Relaxed point defects in CuAl2 (Fm-3m)

Each is one defect in a periodic cell, named by the atoms that it adds and removes. Nearby atoms may have rearranged, and its site needn't be the most stable one. Unless it was free, the lattice is the bulk crystal's, which may come from another functional.

One Cu vacancy (Al32Cu15), relaxed in PBEsol:
47
Lattice="-5.7265 5.7265 -5.7265 5.7265 5.7265 -5.7265 5.7265 -5.7265 -5.7265" pbc="T T T"
Al 4.285 4.285 -12.882
Cu 2.843 2.843 -11.453
Al 1.396 1.396 -10.057
Al 4.298 1.442 -10.011
Al 7.155 1.442 -10.011
Al 1.442 4.298 -10.011
Al 4.285 4.285 -10.024
Al 1.442 7.155 -10.011
Cu 2.843 0 -8.61
Cu 8.61 0 -8.61
Cu 0 2.843 -8.61
Cu 5.726 2.884 -8.569
Cu 2.884 5.726 -8.569
Cu 0 8.61 -8.61
Al 1.442 -1.442 -7.155
Al 4.285 -1.429 -7.168
Al 7.168 -1.429 -7.168
Al -1.442 1.442 -7.155
Al 1.442 1.442 -7.155
Al 4.285 1.429 -7.168
Al 7.168 1.429 -7.168
Al -1.429 4.285 -7.168
Al 1.429 4.285 -7.168
Al -1.429 7.168 -7.168
Al 1.429 7.168 -7.168
Al 4.331 4.331 -7.122
Cu 2.884 -2.884 -5.726
Cu 0 0 -5.726
Cu 5.726 0 -5.726
Cu -2.884 2.884 -5.726
Cu 2.884 2.884 -5.726
Cu 0 5.726 -5.726
Al 4.331 -4.331 -4.331
Al 1.442 -1.442 -4.298
Al 4.285 -1.429 -4.285
Al -1.442 1.442 -4.298
Al 1.442 1.442 -4.298
Al 4.285 1.429 -4.285
Al -4.331 4.331 -4.331
Al -1.429 4.285 -4.285
Al 1.429 4.285 -4.285
Al 4.331 4.331 -4.331
Cu 2.843 0 -2.843
Cu 0 2.843 -2.843
Al 1.396 -1.396 -1.396
Al -1.396 1.396 -1.396
Al 1.396 1.396 -1.396

One Al vacancy (Al31Cu16), relaxed in PBEsol:
47
Lattice="-5.7265 5.7265 -5.7265 5.7265 5.7265 -5.7265 5.7265 -5.7265 -5.7265" pbc="T T T"
Al 1.451 4.266 -12.885
Al 4.315 4.287 -12.906
Al 1.447 1.417 -12.829
Cu 8.601 2.849 -11.468
Cu 2.888 2.859 -11.478
Cu 2.879 8.572 -11.469
Al 1.447 -1.375 -10.037
Al -1.348 1.417 -10.037
Al 4.239 1.417 -10.037
Al 7.172 1.417 -10.037
Al 1.446 4.211 -10.037
Al -1.401 4.264 -10.032
Al 4.294 4.266 -10.041
Al 1.446 7.144 -10.037
Al -1.402 10.022 -10.041
Cu 2.888 -0.024 -8.595
Cu 8.601 -0.014 -8.605
Cu 5.742 2.849 -8.605
Cu 0.008 2.856 -8.598
Cu 2.877 5.715 -8.605
Cu 0.014 8.574 -8.605
Al 4.315 -1.452 -7.167
Al 1.451 -1.431 -7.188
Al -1.401 1.422 -7.19
Al 1.446 1.417 -7.243
Al 4.294 1.413 -7.188
Al 7.172 1.418 -7.174
Al -4.285 4.296 -7.158
Al -1.422 4.286 -7.168
Al 1.442 4.264 -7.19
Al 4.303 4.275 -7.179
Al -1.432 7.148 -7.158
Al 1.446 7.144 -7.174
Cu 5.73 5.702 -5.752
Cu 0.014 -0.014 -5.739
Cu 5.74 -0.012 -5.742
Cu 2.877 2.849 -5.739
Cu 0.017 5.711 -5.743
Al 1.446 -1.446 -4.31
Al -1.417 1.418 -4.31
Al 1.446 1.417 -4.31
Al 4.309 1.418 -4.31
Al -1.432 4.296 -4.306
Al 1.446 4.28 -4.31
Cu 2.879 -0.015 -2.882
Cu 0.014 2.849 -2.88
Al -1.402 1.413 -1.432
